Relaxed structures from a DFT study of an ordered monolayer of the carboxylic acid C11H5F17O2 (R-COOH → RCOO* + H*, R = 1H,1H,2H,2H-perfluorodecyl, H* on a surface anion) on bare monoclinic ZrO2(-111)

They can include metastable forms, forms that only their symmetry keeps from distorting, and reference structures, such as a clean host or a free molecule. Many lattices were held, and may come from another functional. Learned potentials proposed many of the starting structures, and made any amorphous part.

A slab (33 C, 51 F, 15 H, 54 O and 24 Zr atoms), relaxed in rev-vdW-DF2 with the first 24 atoms held:
177
Lattice="6.9894 11.1149 0 -5.6504 3.705 0 0 0 42" pbc="T T F"
O -3.968 3.232 1
O 2.352 6.937 1
O -0.619 7.852 1.446
O 5.701 11.557 1.446
O -1.214 4.237 1.537
O -0.545 11.647 1.537
Zr -2.443 2.347 1.899
O 2.582 4.364 1.927
Zr -1.773 9.757 1.899
O 3.251 11.774 1.927
O -3.85 5.732 2.142
O 2.47 9.437 2.142
Zr -1.819 6.304 2.155
Zr 4.501 10.009 2.155
Zr 0.657 3.833 2.431
Zr -5.062 4.058 2.428
Zr 1.258 7.763 2.428
Zr 1.326 11.243 2.431
O 0.226 5.848 2.948
O 0.895 13.258 2.948
O -0.562 2.257 3.149
O 0.108 9.667 3.149
O -3.377 3.098 3.498
O 2.943 6.803 3.498
O -1.889 6.668 4.14
O 4.438 10.368 4.149
O 1.049 3.908 4.522
O 1.717 11.319 4.537
O -5.399 4.023 4.753
O 0.916 7.718 4.752
Zr -0.112 5.777 5.069
Zr 0.557 13.192 5.085
O -1.397 4.167 5.225
O 4.92 7.871 5.249
Zr -0.267 2.314 5.326
Zr 0.4 9.718 5.32
Zr -3.36 3.577 5.498
Zr 2.959 7.251 5.511
O -2.22 1.732 5.595
O -1.551 9.126 5.576
Zr -2.839 7.556 5.783
Zr 3.495 11.266 5.796
O -3.842 5.595 6.104
O 2.475 9.267 6.091
O 1.641 5.673 6.31
O 2.336 13.11 6.313
O -1.13 6.623 6.657
O 5.217 10.35 6.685
O -0.216 2.769 7.379
O 0.396 10.16 7.392
O -3.029 3.645 7.673
O 3.298 7.231 7.716
O -3.117 7.535 7.948
O 3.089 11.16 7.908
Zr -4.175 5.472 8.248
Zr 2.15 9.159 8.197
O 0.842 7.59 8.398
O -5.421 3.891 8.549
Zr 1.947 5.778 8.519
Zr 2.747 13.183 8.486
O 0.028 5.166 8.703
Zr -1.131 6.938 8.7
Zr 5.2 10.717 8.743
O 0.8 12.591 8.779
Zr -1.306 3.57 8.974
Zr -0.53 11.104 8.983
O -2.227 1.595 9.052
O 3.909 9.12 9.228
O -2.395 5.422 9.343
O -1.654 9.094 9.512
O 0.486 2.725 9.89
O 1.108 9.944 9.915
H -1.649 8.987 10.487
O -4.068 2.676 10.623
O 1.72 6.22 10.678
H 1.509 10.399 10.676
H 0.562 2.448 10.819
O -0.396 7.014 10.832
O 5.386 10.313 11.037
O -1.949 3.324 11.09
O -0.399 11.737 11.169
C 0.724 6.698 11.334
C -3.11 2.941 11.43
C 5.272 9.213 11.669
F -3.435 5.711 12.16
C 0.91 6.846 12.829
C -3.399 2.788 12.906
H -5.186 4.048 12.932
H 3.017 12.973 13.038
H 1.986 6.892 13.052
H -0.9 8.021 13.11
H 0.59 8.997 13.071
C 5.183 9.251 13.192
H 0.526 5.911 13.277
C 0.156 8.043 13.418
H 3.508 10.623 13.383
H 5.098 11.418 13.422
H -2.452 2.708 13.455
C -4.246 3.925 13.497
C -3.517 5.252 13.473
H 4.634 8.358 13.524
H 0.561 12.846 13.583
F 0.221 2.927 13.719
C 4.544 10.524 13.748
F -2.221 5.13 13.919
F 2.221 3.856 13.982
C 1.479 2.738 14.247
H -4.502 3.671 14.535
C 0.207 7.995 14.932
F -1.611 9.533 15.072
F 0.449 10.313 15.334
C 4.507 10.49 15.265
F 2.683 12.014 15.288
F -0.478 6.885 15.382
F 1.51 7.865 15.369
C -0.386 9.264 15.63
F -2.275 1.705 15.706
F 3.778 9.404 15.704
C 1.345 2.566 15.799
F 5.79 10.353 15.765
C 3.875 11.755 15.926
F 0.489 1.517 16.017
F -0.493 4.035 16.112
F 1.546 4.903 16.267
F -3.085 5.949 16.312
C 0.78 3.817 16.562
C -0.56 9.154 17.186
F 2.673 13.876 17.276
F 3.224 6.898 17.442
F -1.409 8.117 17.439
F -0.411 11.519 17.538
C 3.582 11.659 17.46
F 2.473 10.883 17.636
F 0.657 8.868 17.734
C -1.152 10.43 17.892
C 0.751 3.647 18.126
F 4.643 11.066 18.077
C 3.34 13.055 18.144
F -2.435 2.488 18.418
F 0.106 2.485 18.422
F -1.239 4.941 18.474
F 2.034 3.553 18.576
F 0.712 5.988 18.577
C 0.055 4.834 18.889
F 1.195 12.92 19.14
C -1.161 10.338 19.468
C 2.513 12.977 19.474
F -4.095 4.218 19.672
F 2.407 7.778 19.751
F -1.722 9.149 19.841
F 4.263 8.98 19.866
F 0.134 10.367 19.895
C 3.695 7.781 20.192
F 2.86 11.844 20.151
C -4.258 3.092 20.427
C 0.056 4.676 20.448
F 6.167 11.33 20.731
F -0.581 3.515 20.775
F 1.34 4.613 20.9
F -1.946 5.961 20.858
F -0.024 7.011 21.031
F -3.127 2.878 21.157
C -0.654 5.834 21.23
C 1.541 14.447 21.412
C 3.651 7.663 21.757
F 1.125 13.242 21.904
F 1.859 9.261 21.971
F 2.866 6.6 22.095
F -4.456 5.362 22.227
F -0.746 11.16 22.254
F 3.895 9.983 22.372
F -0.612 5.537 22.549
C 3.065 8.924 22.481
C -5.1 4.244 22.635
F -0.597 0.898 23.253
F -4.321 3.587 23.518
F 2.915 8.629 23.792

A slab (33 C, 51 F, 15 H, 54 O and 24 Zr atoms), relaxed in rev-vdW-DF2 with the first 24 atoms held:
177
Lattice="-11.9703 0 0 -0.6695 -7.4099 0 0 0 42" pbc="T T F"
O -4.637 -4.178 1
O -10.288 -0.473 1
O -1.958 -6.968 1.446
O -7.608 -3.263 1.446
O -8.204 -6.878 1.537
O -1.884 -3.173 1.537
O -4.408 -6.751 1.927
Zr -3.112 -5.063 1.899
O -10.058 -3.046 1.927
Zr -8.762 -1.358 1.899
O -10.84 -5.383 2.142
O -4.52 -1.678 2.142
Zr -8.808 -4.81 2.155
Zr -2.488 -1.106 2.155
Zr -6.333 -7.282 2.431
Zr -12.051 -7.057 2.428
Zr -11.983 -3.577 2.431
Zr -5.731 -3.352 2.428
O -6.763 -5.267 2.948
O -0.444 -1.562 2.948
O -1.232 -5.153 3.149
O -6.882 -1.448 3.149
O -4.047 -4.312 3.498
O -9.697 -0.607 3.498
O -8.872 -4.438 4.14
O -2.558 -0.759 4.15
O -5.933 -7.214 4.527
O -11.6 -3.499 4.53
O -12.397 -7.098 4.743
O -6.065 -3.393 4.764
Zr -7.098 -5.339 5.077
Zr -0.784 -1.631 5.074
O -8.392 -6.943 5.204
Zr -0.94 -5.104 5.323
O -2.065 -3.25 5.279
Zr -6.588 -1.392 5.322
Zr -4.032 -3.87 5.524
Zr -9.681 -0.126 5.487
O -2.898 -5.698 5.559
O -8.535 -1.973 5.603
Zr -4.171 -7.264 5.8
Zr -9.823 -3.559 5.778
O -10.856 -5.529 6.084
O -4.493 -1.842 6.12
O -5.352 -5.448 6.321
O -10.97 -1.712 6.298
O -8.122 -4.493 6.666
O -1.765 -0.759 6.672
O -0.96 -4.729 7.417
O -6.523 -0.873 7.355
O -3.684 -3.913 7.722
O -9.355 -0.044 7.672
O -10.23 -3.673 7.905
O -4.443 -7.277 7.96
Zr -11.148 -5.652 8.245
Zr -4.87 -1.941 8.214
O -6.115 -3.52 8.411
Zr -5.041 -5.349 8.547
Zr -10.563 -1.646 8.462
O -12.425 -7.248 8.558
Zr -8.142 -4.108 8.704
O -0.572 -2.238 8.703
Zr -1.759 -0.464 8.731
O -6.939 -5.961 8.771
Zr -1.884 -3.745 8.977
O -8.54 -2.097 8.983
Zr -7.632 -0.104 8.972
O -3.08 -2.008 9.194
O -9.394 -5.67 9.37
O -2.976 -5.749 9.56
O -12.199 -4.821 9.917
O -5.892 -1.075 9.932
H -3.001 -5.855 10.535
H -6.173 -1.68 10.645
O -10.427 -1.232 10.605
O -5.247 -4.909 10.725
H -11.835 -4.482 10.752
O -7.348 -4.063 10.849
O -1.569 -0.773 10.965
O -1.737 -3.038 11.127
O -8.372 -0.425 11.088
C -6.268 -4.468 11.375
C -9.471 -0.971 11.414
C -1.676 -1.862 11.624
C -9.688 -1.389 12.848
C -6.156 -4.417 12.888
H -9.276 -2.412 12.928
H -6.32 -6.593 13.024
H -10.771 -1.461 13.017
C -1.766 -1.765 13.138
H -5.408 -3.651 13.161
H -4.672 -5.976 13.308
H -7.128 -4.101 13.292
H -1.776 -3.923 13.282
H -2.826 -1.549 13.373
C -5.741 -5.775 13.484
H -1.187 -0.898 13.49
H -9.96 -6.811 13.631
H -12.21 -3.186 13.782
C -1.335 -3.068 13.814
C -9.04 -0.451 13.866
H -7.944 -0.532 13.861
C -6.013 -5.79 14.981
F -5.474 -0.743 15.015
F -7.373 -5.643 15.199
F -1.981 -5.501 15.215
F -9.78 -3.019 15.235
C -1.774 -3.144 15.258
F -3.153 -3.035 15.335
C -9.541 -0.657 15.285
F -10.924 -0.578 15.314
F -4.196 -7.215 15.517
F -5.389 -4.729 15.593
C -5.55 -7.108 15.688
F -7.782 -2.187 15.723
F -11.978 -4.644 15.762
C -1.361 -4.498 15.923
C -9.128 -2.024 15.928
F -1.245 -2.105 15.986
F -9.735 -7.051 16.075
C -5.884 -7.226 17.221
F -5.258 -2.199 17.246
F -7.239 -7.151 17.362
F -1.785 -7.04 17.392
C -1.708 -4.657 17.442
F -9.527 -4.587 17.351
C -9.441 -2.201 17.455
F -3.065 -4.563 17.569
F -10.793 -2.091 17.612
F -3.36 -1.196 17.82
F -5.314 -6.163 17.857
F -7.605 -3.644 17.934
C -4.719 -1.141 17.916
F -11.842 -6.083 17.987
C -1.231 -6.009 18.091
C -8.963 -3.572 18.064
F -1.127 -3.629 18.121
F -8.832 -1.198 18.143
C -5.108 -1.259 19.441
F -9.333 -6.152 19.503
F -5.13 -3.647 19.465
F -6.468 -1.213 19.548
C -1.615 -6.162 19.61
C -9.332 -3.767 19.583
F -0.955 -1.139 19.583
F -2.975 -6.122 19.714
F -10.691 -3.75 19.697
F -7.443 -5.153 20.095
C -4.612 -2.58 20.138
F -3.249 -2.635 20.07
F -4.578 -0.194 20.106
C -8.804 -5.111 20.208
F -11.048 -0.132 20.204
F -1.09 -5.111 20.301
F -8.819 -2.727 20.297
C -0.441 -0.084 20.277
C -5.024 -2.715 21.646
C -9.163 -5.309 21.722
F -4.941 -5.125 21.721
F -6.384 -2.718 21.74
F -8.48 -0.309 21.696
F -0.729 -2.651 21.813
C -0.845 -0.244 21.784
F -10.519 -5.289 21.87
F -2.205 -0.259 21.882
F -7.302 -6.713 22.329
C -8.651 -6.65 22.35
C -4.512 -4.015 22.357
F -3.163 -4.039 22.418
F -4.537 -1.655 22.353
F -1.032 -6.599 22.502
F -8.624 -4.293 22.454
F -10.938 -1.555 22.538
C -0.318 -1.549 22.473
F -9.066 -6.697 23.637
F -5.001 -4.023 23.618
F -0.811 -1.586 23.732

A slab (48 O and 24 Zr atoms), relaxed in rev-vdW-DF2 with the first 24 atoms held:
72
Lattice="-11.9703 0 0 -0.6695 -7.4099 0 0 0 42" pbc="T T F"
O -4.637 -4.178 1
O -10.288 -0.473 1
O -1.958 -6.968 1.446
O -7.608 -3.263 1.446
O -8.204 -6.878 1.537
O -1.884 -3.173 1.537
O -4.408 -6.751 1.927
Zr -3.112 -5.063 1.899
O -10.058 -3.046 1.927
Zr -8.763 -1.358 1.899
O -10.84 -5.383 2.142
O -4.52 -1.678 2.142
Zr -8.808 -4.811 2.155
Zr -2.488 -1.106 2.155
Zr -6.333 -7.282 2.431
Zr -12.051 -7.057 2.428
Zr -11.983 -3.577 2.431
Zr -5.731 -3.352 2.428
O -6.763 -5.267 2.948
O -0.444 -1.562 2.948
O -1.232 -5.153 3.149
O -6.882 -1.448 3.149
O -4.047 -4.312 3.498
O -9.697 -0.607 3.498
O -2.547 -0.745 4.15
O -8.867 -4.449 4.15
O -5.944 -7.192 4.521
O -11.595 -3.487 4.522
O -12.401 -7.11 4.751
O -6.081 -3.404 4.752
Zr -7.103 -5.342 5.062
Zr -0.783 -1.637 5.062
O -8.395 -6.94 5.211
O -2.074 -3.236 5.213
Zr -0.945 -5.116 5.307
Zr -6.596 -1.41 5.306
Zr -4.03 -3.808 5.535
Zr -9.681 -0.103 5.535
O -2.901 -5.691 5.625
O -8.552 -1.985 5.625
Zr -4.193 -7.288 5.784
Zr -9.843 -3.582 5.782
O -10.865 -5.519 6.089
O -4.544 -1.813 6.089
O -5.35 -5.436 6.324
O -11.001 -1.731 6.324
O -8.077 -4.48 6.7
O -1.761 -0.776 6.699
O -0.926 -4.602 7.341
O -6.577 -0.898 7.339
O -3.739 -3.765 7.688
O -9.39 -0.061 7.688
O -4.532 -7.363 7.895
O -10.182 -3.66 7.894
Zr -11.213 -5.572 8.412
Zr -4.96 -5.344 8.415
Zr -4.893 -1.866 8.413
Zr -10.611 -1.641 8.413
O -12.428 -7.245 8.692
Zr -8.14 -4.114 8.693
O -6.109 -3.539 8.696
Zr -1.82 -0.409 8.694
O -6.885 -5.878 8.935
O -0.562 -2.173 8.939
Zr -1.863 -3.862 8.956
Zr -7.516 -0.157 8.953
O -3.093 -5.752 9.322
O -8.744 -2.047 9.32
O -9.339 -5.665 9.414
O -3.018 -1.961 9.414
O -12.306 -4.752 9.858
O -5.988 -1.048 9.857

A slab (33 C, 51 F, 15 H, 54 O and 24 Zr atoms), relaxed in rev-vdW-DF2 with the first 24 atoms held:
177
Lattice="-11.9703 0 0 -0.6695 -7.4099 0 0 0 42" pbc="T T F"
O -4.637 -4.178 1
O -10.288 -0.473 1
O -1.958 -6.968 1.446
O -7.608 -3.263 1.446
O -8.204 -6.878 1.537
O -1.884 -3.173 1.537
O -4.408 -6.751 1.927
Zr -3.112 -5.063 1.899
O -10.058 -3.046 1.927
Zr -8.762 -1.358 1.899
O -10.84 -5.383 2.142
O -4.52 -1.678 2.142
Zr -8.808 -4.81 2.155
Zr -2.488 -1.106 2.155
Zr -6.333 -7.282 2.431
Zr -12.051 -7.057 2.428
Zr -11.983 -3.577 2.431
Zr -5.731 -3.352 2.428
O -6.763 -5.267 2.948
O -0.444 -1.562 2.948
O -1.232 -5.153 3.149
O -6.882 -1.448 3.149
O -4.047 -4.312 3.498
O -9.697 -0.607 3.498
O -2.556 -0.74 4.141
O -8.871 -4.451 4.153
O -5.947 -7.187 4.536
O -11.589 -3.506 4.521
O -6.078 -3.401 4.747
O -12.398 -7.11 4.755
Zr -7.117 -5.322 5.103
Zr -0.771 -1.645 5.07
O -2.073 -3.245 5.217
O -8.391 -6.951 5.251
Zr -0.937 -5.107 5.301
Zr -6.597 -1.393 5.308
Zr -4.029 -3.836 5.498
Zr -9.685 -0.161 5.514
O -2.893 -5.682 5.607
O -8.544 -1.989 5.574
Zr -4.182 -7.268 5.782
Zr -9.817 -3.565 5.807
O -10.827 -5.544 6.07
O -4.549 -1.828 6.067
O -5.313 -5.407 6.339
O -10.992 -1.75 6.32
O -8.105 -4.468 6.709
O -1.799 -0.797 6.652
O -0.896 -4.645 7.344
O -6.584 -0.974 7.392
O -3.69 -3.669 7.729
O -9.366 -0.131 7.681
O -10.197 -3.649 7.944
O -3.882 0 7.915
Zr -11.144 -5.663 8.184
Zr -4.924 -1.926 8.218
O -12.426 -7.244 8.41
Zr -4.972 -5.357 8.499
O -6.133 -3.546 8.542
Zr -10.621 -1.674 8.541
Zr -1.755 -0.355 8.655
O -6.881 -5.984 8.766
Zr -8.138 -4.109 8.819
O -0.655 -2.276 8.762
Zr -1.925 -3.879 8.939
O -2.91 -5.81 9.02
Zr -7.611 -0.1 9.016
O -9.413 -5.718 9.236
O -8.632 -2.052 9.292
O -3.125 -1.926 9.547
O -12.215 -4.852 9.924
O -5.864 -1.13 9.94
H -3.163 -1.833 10.518
H -0.521 -5.5 10.599
O -4.753 -4.743 10.642
O -10.968 -1.259 10.7
H -6.092 -1.593 10.767
O -1.112 -0.431 10.81
O -7.824 -4.594 10.988
O -8.163 -6.852 11.143
O -2.664 -4 11.092
C -12.023 -0.917 11.334
C -3.84 -4.361 11.444
C -7.991 -5.685 11.635
H -12.132 -3.268 12.686
C -12.028 -1.089 12.833
C -4.161 -4.328 12.924
H -4.171 -6.506 13.117
C -7.992 -5.601 13.147
H -5.247 -4.213 13.054
H -10.505 -2.635 13.067
H -9.679 -6.969 13.21
H -1.07 -0.877 13.202
C -11.581 -2.497 13.251
H -11.347 -0.34 13.276
H -2.584 -5.743 13.416
H -8.384 -4.615 13.434
H -3.646 -3.473 13.389
H -6.945 -5.621 13.492
F -8.016 -1.677 13.456
C -3.67 -5.634 13.568
F -6.088 -0.616 13.708
C -8.805 -6.708 13.827
C -7.41 -0.622 14.117
F -11.835 -5.044 14.654
C -11.887 -2.674 14.725
H -9.185 -6.321 14.78
F -1.288 -2.681 14.92
C -3.945 -5.646 15.061
F -9.955 -3.954 15.128
F -3.3 -0.597 15.13
F -5.306 -5.577 15.294
C -11.309 -3.976 15.347
F -11.376 -1.613 15.441
F -2.039 -6.963 15.494
F -7.344 -3.321 15.509
C -7.445 -0.935 15.65
F -3.377 -4.547 15.662
C -3.387 -6.931 15.75
F -5.457 -2.222 15.89
F -8.77 -0.946 16.008
C -6.791 -2.26 16.173
F -7.499 -7.295 16.28
F -11.59 -6.56 16.867
C -11.557 -4.178 16.883
F -0.931 -4.165 17.107
F -9.634 -5.552 17.179
C -3.6 -7.051 17.299
F -3.005 -2.023 17.368
F -4.94 -6.983 17.546
C -10.969 -5.508 17.474
F -10.98 -3.13 17.538
F -7.007 -4.867 17.696
C -6.982 -2.485 17.725
F -1.037 -1.035 17.674
F -2.977 -5.989 17.886
C -2.372 -0.962 17.945
F -5.047 -3.86 17.986
F -8.321 -2.501 17.998
C -6.373 -3.817 18.294
F -6.406 -1.434 18.376
C -11.129 -5.653 19.032
F -10.578 -0.629 19.043
F -9.248 -7.102 19.279
F -12.456 -5.57 19.343
C -2.562 -1.06 19.506
C -10.569 -7.002 19.612
F -10.465 -4.622 19.627
F -2.666 -3.446 19.587
F -3.895 -0.978 19.782
F -6.663 -6.356 19.885
C -6.525 -3.969 19.856
F -0.678 -2.491 19.863
F -4.654 -5.428 20.121
C -2.011 -2.387 20.145
F -1.916 -0.011 20.091
F -7.848 -3.886 20.182
C -5.977 -5.315 20.436
F -5.854 -2.948 20.463
C -10.69 -7.141 21.168
F -9.965 -2.14 21.206
F -12.009 -7.125 21.513
F -8.065 -1.084 21.551
C -2.175 -2.48 21.703
F -10.059 -6.096 21.774
F -2.326 -4.888 21.84
C -9.401 -1.044 21.756
C -6.087 -5.47 21.991
F -3.493 -2.352 22.03
F -12.312 -3.983 22.123
F -5.575 -6.678 22.326
C -1.666 -3.82 22.338
F -1.472 -1.47 22.293
F -7.374 -5.419 22.396
F -5.386 -4.512 22.633
F -9.632 -1.06 23.088
F -1.883 -3.763 23.671

A slab (11 C, 17 F, 5 H, 26 O and 12 Zr atoms), relaxed in rev-vdW-DF2 with the first 12 atoms held:
71
Lattice="6.3199 3.705 0 -5.6504 3.705 0 0 0 42" pbc="T T F"
O -3.968 3.232 1
O 5.032 4.147 1.446
O -1.214 4.237 1.537
Zr -2.443 2.347 1.899
O 2.582 4.364 1.927
O 1.8 2.027 2.142
Zr 3.832 2.599 2.155
Zr 0.589 0.353 2.428
Zr 0.657 3.833 2.431
O 0.226 5.848 2.948
O -0.562 2.257 3.149
O -3.377 3.098 3.498
O 3.767 2.973 4.15
O 1.05 3.909 4.525
O 0.248 0.308 4.749
Zr -0.118 5.779 5.092
O -1.407 4.172 5.222
Zr -0.265 2.306 5.296
Zr -3.368 3.564 5.504
O -2.217 1.729 5.603
Zr 2.818 3.852 5.804
O 1.802 1.878 6.097
O 1.656 5.676 6.321
O 4.531 2.935 6.699
O -0.217 2.812 7.334
O -3.037 3.632 7.666
O 2.455 3.758 7.959
Zr 1.515 1.775 8.243
O 0.219 0.2 8.46
Zr 2.018 5.767 8.535
Zr 4.526 3.316 8.769
O 0.073 5.156 8.777
Zr -1.265 3.579 8.864
O -2.284 1.683 9.229
O -2.384 5.396 9.363
O 0.341 2.568 9.955
H -0.01 1.801 10.455
O 1.737 6.08 10.704
O 5.323 3.304 10.878
C 0.704 6.445 11.365
F -1.261 4.349 11.692
H 1.174 4.047 12.569
F -2.258 2.329 12.675
C 0.736 6.179 12.859
C -0.9 4.265 13.028
C 0.542 4.689 13.204
H 1.719 6.487 13.236
F -0.159 1.999 13.309
H -0.035 6.781 13.348
C -1.264 2.801 13.479
F -1.755 5.122 13.698
H 0.823 4.51 14.255
F 3.757 4.172 14.472
C -1.753 2.668 14.964
F -2.957 3.301 15.079
C 4.402 4.884 15.447
F -0.667 0.661 15.63
F -0.85 3.284 15.79
F 2.292 2.733 16.292
F 2.375 5.299 16.671
C 3.589 4.68 16.773
F -1.24 6.119 16.867
C 3.3 3.168 17.108
F -2.026 1.536 17.798
F 0.922 1.558 18.322
F -2.765 4.265 18.338
C 2.87 2.942 18.599
C 2.159 1.576 18.863
F 2.01 3.931 18.986
F 3.983 2.991 19.384
F 2.048 1.391 20.196

A slab (11 C, 17 F, 5 H, 26 O and 12 Zr atoms), relaxed in rev-vdW-DF2 with the first 12 atoms held:
71
Lattice="6.3199 3.705 0 -5.6504 3.705 0 0 0 42" pbc="T T F"
O -3.968 3.232 1
O 5.032 4.147 1.446
O -1.214 4.237 1.537
Zr -2.443 2.347 1.899
O 2.582 4.364 1.927
O 1.8 2.027 2.142
Zr 3.832 2.599 2.155
Zr 0.589 0.353 2.428
Zr 0.657 3.833 2.431
O 0.226 5.848 2.948
O -0.562 2.257 3.149
O -3.377 3.098 3.498
O 3.77 2.979 4.151
O 1.051 3.912 4.525
O 0.247 0.309 4.75
Zr -0.12 5.778 5.093
O -1.409 4.171 5.208
Zr -0.264 2.307 5.293
Zr -3.37 3.568 5.502
O -2.214 1.731 5.616
Zr 2.819 3.851 5.805
O 1.802 1.882 6.097
O 1.658 5.677 6.321
O 4.522 2.92 6.703
O -0.197 2.845 7.323
O -3.034 3.65 7.66
O 2.46 3.764 7.967
Zr 1.516 1.783 8.249
O 0.21 0.219 8.401
Zr 2.027 5.783 8.522
Zr 4.53 3.333 8.771
Zr -1.262 3.59 8.841
O 0.083 5.174 8.797
O -2.279 1.699 9.209
O -2.38 5.393 9.387
O 0.321 2.585 9.956
H -0.01 1.836 10.499
O 1.763 6.131 10.679
O 5.347 3.328 10.857
C 0.632 6.266 11.266
H 1.508 3.735 11.769
H -0.674 5.058 12.386
C 0.357 5.438 12.497
C 1.356 4.294 12.706
H 2.333 4.672 13.04
F 2.056 1.392 13.108
F -0.332 2.709 13.228
H 0.328 6.115 13.368
C 0.805 3.33 13.731
C 1.793 2.21 14.184
F 2.964 2.814 14.563
F -3.748 2.772 14.828
F 0.419 4.007 14.873
F 0.049 0.836 15.059
C 1.292 1.314 15.369
F -2.14 4.12 15.541
C -3.447 3.784 15.702
F 1.207 2.087 16.491
F -1.989 1.608 16.685
F 2.228 4.645 16.915
C -3.644 3.262 17.173
C 3.178 5.499 17.391
F -4.972 3.308 17.488
F -2.954 4.086 18.014
F 4.232 2.964 18.256
C 3.461 5.147 18.891
F -1.649 1.959 19.244
F 2.237 3.102 19.179
C 3.486 3.61 19.183
F 2.493 5.7 19.681
F 4.032 3.4 20.401

A slab (11 C, 17 F, 5 H, 26 O and 12 Zr atoms), relaxed in rev-vdW-DF2 with the first 12 atoms held:
71
Lattice="6.3199 3.705 0 -5.6504 3.705 0 0 0 42" pbc="T T F"
O -3.968 3.232 1
O 5.032 4.147 1.446
O -1.214 4.237 1.537
Zr -2.443 2.347 1.899
O 2.582 4.364 1.927
O 1.8 2.027 2.142
Zr 3.832 2.599 2.155
Zr 0.589 0.353 2.428
Zr 0.657 3.833 2.431
O 0.226 5.848 2.948
O -0.562 2.257 3.149
O -3.377 3.098 3.498
O 3.764 2.965 4.15
O 1.048 3.909 4.527
O 0.248 0.309 4.748
Zr -0.119 5.78 5.093
O -1.402 4.169 5.235
Zr -0.266 2.305 5.299
Zr -3.368 3.561 5.504
O -2.221 1.727 5.588
Zr 2.819 3.853 5.804
O 1.801 1.878 6.096
O 1.656 5.678 6.322
O 4.534 2.946 6.694
O -0.241 2.763 7.352
O -3.034 3.626 7.665
O 2.455 3.759 7.958
Zr 1.518 1.76 8.239
O 0.218 0.198 8.476
Zr 2.011 5.77 8.535
O 0.058 5.157 8.746
Zr 4.526 3.321 8.769
Zr -1.265 3.566 8.879
O -2.298 1.689 9.24
O -2.389 5.391 9.375
O 0.422 2.616 9.937
H 0.97 3.167 10.526
O 1.685 6.015 10.729
O 5.268 3.248 10.862
C 0.659 6.444 11.372
F -1.077 4.324 11.694
F -2.249 2.426 12.74
H 1.219 4.184 12.937
C 0.696 6.314 12.889
C -0.906 4.364 13.072
H 1.68 6.65 13.241
H -0.074 6.968 13.31
F -0.157 2.124 13.426
C 0.485 4.872 13.388
C -1.273 2.916 13.556
F -1.875 5.222 13.554
F 3.74 4.29 14.54
H 0.626 4.832 14.481
C -1.799 2.799 15.028
F -3.01 3.424 15.103
C -1.955 1.311 15.52
F -0.702 0.807 15.72
F -0.927 3.434 15.873
F 2.215 2.885 16.302
F 2.337 5.442 16.744
C 3.54 4.801 16.836
F -1.321 6.228 16.862
C 3.229 3.284 17.128
F -2.075 1.621 17.878
F 0.855 1.637 18.284
F -2.833 4.346 18.301
C 2.799 3.018 18.611
C 2.086 1.645 18.838
F 1.941 3.998 19.023
F 3.912 3.042 19.397
F 1.961 1.432 20.165
